Relaxed surfaces of LaNi8P2 (C2/m)

Miller indices refer to the conventional cell with roughly a = 11.0 Å, b = 3.7 Å, c = 8.7 Å, beta = 127.9°. A slab's termination, or an adsorbate's site, needn't be the most stable one. Unless it was free, the lattice is the bulk crystal's, which may come from another functional.

A (310) slab (4 La, 32 Ni and 8 P atoms), relaxed in r2SCAN:
44
Lattice="7.7779 0 0 3.8044 7.8334 0 0 0 23.7187" pbc="T T F"
P 4.018 6.654 7.907
Ni 6.142 6.051 8.085
Ni 6.515 0.453 8.315
La 9.156 5.176 8.255
Ni 3.845 0.281 8.489
Ni 1.411 0.483 8.519
Ni 5.117 2.403 8.717
Ni 2.624 2.502 8.731
Ni 7.884 2.478 8.788
P 6.421 4.08 8.986
Ni 4.17 4.742 9.08
Ni 3.508 7.039 10.087
P 9.108 7.831 10.078
Ni 3.867 1.685 10.606
Ni 1.287 1.542 10.651
Ni 6.588 1.608 10.707
La 6.45 6.584 10.735
Ni 2.434 3.714 10.766
Ni 7.766 3.846 10.82
Ni 5.311 3.674 10.98
P 3.784 5.259 11.311
Ni 9.274 6.029 11.312
Ni 4.938 0.528 12.406
P 2.649 1.298 12.408
Ni 8.901 2.882 12.738
Ni 6.445 2.71 12.899
Ni 4 2.843 12.952
Ni 7.624 4.948 13.012
La 11.566 7.806 12.984
Ni 2.566 4.872 13.113
Ni 5.147 5.015 13.068
P 8.908 6.559 13.64
Ni 6.73 7.351 13.632
Ni 2.264 1.815 14.638
P 7.79 2.477 14.732
Ni 6.327 4.079 14.931
Ni 3.809 4.055 14.988
Ni 9.095 4.154 15.002
Ni 5.022 6.073 15.199
Ni 10.366 6.275 15.23
Ni 7.697 6.104 15.404
La 5.056 1.38 15.463
Ni 0.291 0.506 15.634
P 6.22 7.736 15.812

A (310) slab with H2O added as an adsorbate (2 H, 4 La, 32 Ni, 1 O and 8 P atoms), relaxed in r2SCAN with the first 22 atoms held:
47
Lattice="7.7779 0 0 3.8044 7.8334 0 0 0 23.7187" pbc="T T F"
P 4.018 6.654 6.657
Ni 6.142 6.051 6.835
La 9.156 5.176 7.005
Ni 6.515 0.453 7.065
Ni 3.845 0.281 7.239
Ni 1.411 0.483 7.269
Ni 5.117 2.403 7.467
Ni 2.624 2.502 7.481
Ni 7.884 2.478 7.538
P 6.421 4.08 7.736
Ni 4.17 4.742 7.83
Ni 3.508 7.039 8.837
P 9.108 7.831 8.828
Ni 1.287 1.542 9.401
Ni 3.867 1.685 9.356
Ni 6.588 1.608 9.457
Ni 2.434 3.714 9.516
La 6.45 6.584 9.485
Ni 7.766 3.846 9.57
Ni 5.311 3.674 9.73
P 3.784 5.259 10.061
Ni 9.274 6.029 10.062
Ni 4.936 0.521 11.149
P 2.651 1.298 11.159
Ni 8.902 2.88 11.488
Ni 6.449 2.708 11.648
Ni 4.008 2.836 11.705
La 11.564 7.806 11.737
Ni 5.148 5.018 11.816
Ni 7.628 4.95 11.759
Ni 2.563 4.87 11.858
P 8.909 6.56 12.397
Ni 6.735 7.353 12.387
Ni 2.266 1.812 13.389
P 7.788 2.473 13.483
Ni 3.8 4.069 13.717
Ni 6.329 4.078 13.67
Ni 9.093 4.149 13.751
Ni 5.029 6.068 13.965
Ni 10.371 6.269 13.982
Ni 7.697 6.1 14.159
La 5.065 1.375 14.314
Ni 0.294 0.502 14.388
P 6.222 7.736 14.566
H 4.75 3.726 16.077
O 4.481 2.849 16.416
H 3.524 2.928 16.529

A (310) slab with H2O added as an adsorbate (2 H, 4 La, 32 Ni, 1 O and 8 P atoms), relaxed in r2SCAN with the first 22 atoms held:
47
Lattice="7.7779 0 0 3.8044 7.8334 0 0 0 23.7187" pbc="T T F"
P 4.018 6.654 6.657
Ni 6.142 6.051 6.835
La 9.156 5.176 7.005
Ni 6.515 0.453 7.065
Ni 3.845 0.281 7.239
Ni 1.411 0.483 7.269
Ni 5.117 2.403 7.467
Ni 2.624 2.502 7.481
Ni 7.884 2.478 7.538
P 6.421 4.08 7.736
Ni 4.17 4.742 7.83
Ni 3.508 7.039 8.837
P 9.108 7.831 8.828
Ni 1.287 1.542 9.401
Ni 3.867 1.685 9.356
Ni 6.588 1.608 9.457
Ni 2.434 3.714 9.516
La 6.45 6.584 9.485
Ni 7.766 3.846 9.57
Ni 5.311 3.674 9.73
P 3.784 5.259 10.061
Ni 9.274 6.029 10.062
Ni 4.937 0.522 11.15
P 2.654 1.299 11.16
Ni 8.905 2.88 11.487
Ni 6.45 2.707 11.645
Ni 4.01 2.838 11.71
La 11.564 7.806 11.736
Ni 7.63 4.95 11.757
Ni 5.146 5.022 11.815
Ni 2.564 4.87 11.86
P 8.91 6.561 12.398
Ni 6.734 7.351 12.384
Ni 2.275 1.814 13.39
P 7.795 2.474 13.473
Ni 3.807 4.062 13.731
Ni 6.33 4.082 13.658
Ni 9.095 4.151 13.753
Ni 5.029 6.066 13.966
Ni 10.371 6.272 13.982
Ni 7.695 6.1 14.158
La 5.072 1.38 14.329
Ni 0.298 0.504 14.38
P 6.224 7.734 14.561
H 5.361 3.694 16.086
O 5.581 2.823 16.474
H 6.522 2.895 16.679

A (310) slab with NH3 added as an adsorbate (3 H, 4 La, 1 N, 32 Ni and 8 P atoms), relaxed in r2SCAN with the first 22 atoms held:
48
Lattice="7.7779 0 0 3.8044 7.8334 0 0 0 23.7187" pbc="T T F"
P 4.018 6.654 6.657
Ni 6.142 6.051 6.835
La 9.156 5.176 7.005
Ni 6.515 0.453 7.065
Ni 3.845 0.281 7.239
Ni 1.411 0.483 7.269
Ni 5.117 2.403 7.467
Ni 2.624 2.502 7.481
Ni 7.884 2.478 7.538
P 6.421 4.08 7.736
Ni 4.17 4.742 7.83
Ni 3.508 7.039 8.837
P 9.108 7.831 8.828
Ni 1.287 1.542 9.401
Ni 3.867 1.685 9.356
Ni 6.588 1.608 9.457
Ni 2.434 3.714 9.516
La 6.45 6.584 9.485
Ni 7.766 3.846 9.57
Ni 5.311 3.674 9.73
P 3.784 5.259 10.061
Ni 9.274 6.029 10.062
Ni 4.936 0.52 11.144
P 2.652 1.298 11.16
Ni 8.903 2.881 11.489
Ni 6.45 2.711 11.647
Ni 4.008 2.837 11.706
La 11.565 7.807 11.737
Ni 7.629 4.949 11.761
Ni 5.149 5.017 11.815
Ni 2.564 4.871 11.861
P 8.91 6.56 12.395
Ni 6.737 7.355 12.388
Ni 2.267 1.813 13.39
P 7.791 2.475 13.484
Ni 3.806 4.067 13.723
Ni 6.331 4.08 13.672
Ni 9.096 4.151 13.755
Ni 5.027 6.072 13.957
Ni 10.371 6.272 13.982
Ni 7.699 6.101 14.159
La 5.066 1.378 14.304
Ni 0.297 0.504 14.391
P 6.223 7.734 14.569
H 3.513 2.878 16.517
N 4.493 2.632 16.637
H 5.002 3.513 16.621
H 4.596 2.226 17.561

A (310) slab with NH3 added as an adsorbate (3 H, 4 La, 1 N, 32 Ni and 8 P atoms), relaxed in r2SCAN with the first 22 atoms held:
48
Lattice="7.7779 0 0 3.8044 7.8334 0 0 0 23.7187" pbc="T T F"
P 4.018 6.654 6.657
Ni 6.142 6.051 6.835
La 9.156 5.176 7.005
Ni 6.515 0.453 7.065
Ni 3.845 0.281 7.239
Ni 1.411 0.483 7.269
Ni 5.117 2.403 7.467
Ni 2.624 2.502 7.481
Ni 7.884 2.478 7.538
P 6.421 4.08 7.736
Ni 4.17 4.742 7.83
Ni 3.508 7.039 8.837
P 9.108 7.831 8.828
Ni 1.287 1.542 9.401
Ni 3.867 1.685 9.356
Ni 6.588 1.608 9.457
Ni 2.434 3.714 9.516
La 6.45 6.584 9.485
Ni 7.766 3.846 9.57
Ni 5.311 3.674 9.73
P 3.784 5.259 10.061
Ni 9.274 6.029 10.062
Ni 4.926 0.514 11.162
P 2.659 1.276 11.181
Ni 8.904 2.883 11.472
Ni 6.442 2.716 11.64
Ni 3.989 2.856 11.688
Ni 7.625 4.949 11.746
La 11.566 7.806 11.742
Ni 5.144 5.03 11.816
Ni 2.573 4.887 11.85
P 8.894 6.546 12.436
Ni 6.771 7.324 12.461
Ni 2.25 1.849 13.393
P 7.784 2.513 13.468
Ni 3.815 4.08 13.733
Ni 6.319 4.12 13.657
Ni 9.112 4.179 13.704
Ni 5.018 6.113 13.956
Ni 10.397 6.302 13.977
La 5.046 1.424 14.139
Ni 7.744 6.157 14.345
Ni 8.042 0.555 14.409
P 6.182 7.803 14.579
H 7.912 4.452 16.206
N 7.917 5.468 16.214
H 8.789 5.769 16.637
H 7.138 5.789 16.78
